Relaxed point defects in Mg2Al7 (P-31m)

Each is one defect in a periodic cell, named by the atoms that it adds and removes. Nearby atoms may have rearranged, and its site needn't be the most stable one. Unless it was free, the lattice is the bulk crystal's, which may come from another functional.

One Mg vacancy (Al56Mg15), relaxed in r2SCAN:
71
Lattice="5.0272 8.7074 0 5.0272 -8.7074 0 0 0 -14.2124" pbc="T T T"
Al 4.249 -7.26 -11.825
Al 6.676 -5.751 -11.825
Al 4.156 -4.404 -11.825
Al 1.684 -2.911 -11.8
Al 6.708 -2.91 -11.804
Al 4.217 -1.458 -11.817
Al 9.22 -1.44 -11.8
Al 1.667 -0.001 -11.804
Al 6.695 0.028 -11.817
Al 4.169 1.43 -11.817
Al 6.707 2.91 -11.804
Al 4.178 4.351 -11.8
Al 5.878 -4.347 -9.519
Al 3.349 -2.928 -9.535
Al 8.369 -2.915 -9.524
Al 0.832 -1.437 -9.524
Al 5.863 -1.429 -9.529
Al 3.372 -0.009 -9.529
Al 8.402 0.01 -9.535
Al 0.837 1.437 -9.519
Al 5.847 1.438 -9.529
Al 3.331 2.918 -9.535
Al 8.367 2.91 -9.519
Al 5.881 4.351 -9.524
Al 5.027 -8.699 -7.106
Mg 5.027 -5.805 -7.106
Al 2.521 -4.358 -7.106
Al 7.534 -4.358 -7.106
Mg 5.027 -2.899 -7.106
Mg 2.512 -1.452 -7.106
Mg 7.542 -1.452 -7.106
Al 5.027 0 -7.106
Mg 2.516 1.45 -7.106
Mg 7.538 1.45 -7.106
Mg 5.027 2.904 -7.106
Mg 5.027 5.805 -7.106
Al 4.176 -4.347 -4.693
Al 1.686 -2.915 -4.689
Al 6.706 -2.928 -4.678
Al 4.192 -1.429 -4.684
Al 9.222 -1.437 -4.689
Al 1.652 0.01 -4.678
Al 6.683 -0.009 -4.684
Al 4.207 1.438 -4.684
Al 9.217 1.437 -4.693
Al 1.688 2.91 -4.693
Al 6.723 2.918 -4.678
Al 4.174 4.351 -4.689
Al 5.805 -7.26 -2.387
Al 3.378 -5.751 -2.387
Al 5.898 -4.404 -2.387
Al 3.347 -2.91 -2.408
Al 8.37 -2.911 -2.413
Al 5.837 -1.458 -2.396
Al 0.835 -1.44 -2.413
Al 3.359 0.028 -2.396
Al 8.388 -0.001 -2.408
Al 5.885 1.43 -2.396
Al 3.348 2.91 -2.408
Al 5.877 4.351 -2.413
Mg 5.027 -3.058 0
Mg 2.536 -1.438 0
Mg 7.519 -1.438 0
Al 5.027 0 0
Mg 2.379 1.529 0
Mg 7.676 1.529 0
Mg 5.027 2.877 0
Al 2.524 4.359 0
Al 7.531 4.359 0
Mg 5.027 5.805 0
Al 5.027 8.696 0

One Al vacancy (Al55Mg16), relaxed in r2SCAN:
71
Lattice="5.0272 8.7074 0 5.0272 -8.7074 0 0 0 -14.2124" pbc="T T T"
Mg 2.485 -1.444 -14.172
Mg 2.485 1.444 -14.172
Al 4.234 -7.28 -11.828
Al 6.719 -5.773 -11.799
Al 4.171 -4.356 -11.814
Al 6.721 -2.92 -11.821
Al 4.218 -1.435 -11.801
Al 6.695 0 -11.817
Al 4.218 1.435 -11.801
Al 6.721 2.92 -11.821
Al 4.171 4.356 -11.814
Al 6.719 5.773 -11.799
Al 4.234 7.28 -11.828
Al 0.855 -1.423 -9.556
Al 3.365 0 -9.555
Al 0.855 1.423 -9.556
Al 3.348 -5.797 -9.518
Al 5.903 -4.348 -9.503
Al 3.347 -2.922 -9.508
Al 5.859 -1.43 -9.508
Al 8.428 0 -9.538
Al 5.859 1.43 -9.508
Al 3.347 2.922 -9.508
Al 5.903 4.348 -9.503
Al 3.348 5.797 -9.518
Mg 5.036 -5.811 -7.11
Al 2.522 -4.355 -7.083
Mg 5.03 -2.902 -7.089
Mg 2.519 -1.451 -7.106
Mg 7.545 -1.449 -7.096
Al 0.008 0 -7.069
Al 5.026 0 -7.1
Mg 7.545 1.449 -7.096
Mg 2.519 1.451 -7.106
Mg 5.03 2.902 -7.089
Al 2.522 4.355 -7.083
Mg 5.036 5.811 -7.11
Al 4.206 -7.267 -4.687
Al 4.167 -4.356 -4.69
Al 1.686 -2.917 -4.696
Al 6.714 -2.916 -4.686
Al 4.185 -1.427 -4.688
Al 1.663 0 -4.691
Al 6.67 0 -4.696
Al 4.185 1.427 -4.688
Al 1.686 2.917 -4.696
Al 6.714 2.916 -4.686
Al 4.167 4.356 -4.69
Al 4.206 7.267 -4.687
Al 3.339 -5.782 -2.412
Al 5.879 -4.356 -2.417
Al 3.325 -2.903 -2.408
Al 0.835 -1.442 -2.42
Al 5.848 -1.43 -2.415
Al 3.36 0 -2.389
Al 8.395 0 -2.416
Al 0.835 1.442 -2.42
Al 5.848 1.43 -2.415
Al 3.325 2.903 -2.408
Al 5.879 4.356 -2.417
Al 3.339 5.782 -2.412
Al 10.021 0 -0.079
Mg 5.021 -5.805 -0.009
Al 7.531 -4.353 -0.03
Mg 5.011 -2.9 -0.014
Mg 7.524 -1.453 -0.015
Al 5.004 0 -0.01
Mg 7.524 1.453 -0.015
Mg 5.011 2.9 -0.014
Al 7.531 4.353 -0.03
Mg 5.021 5.805 -0.009
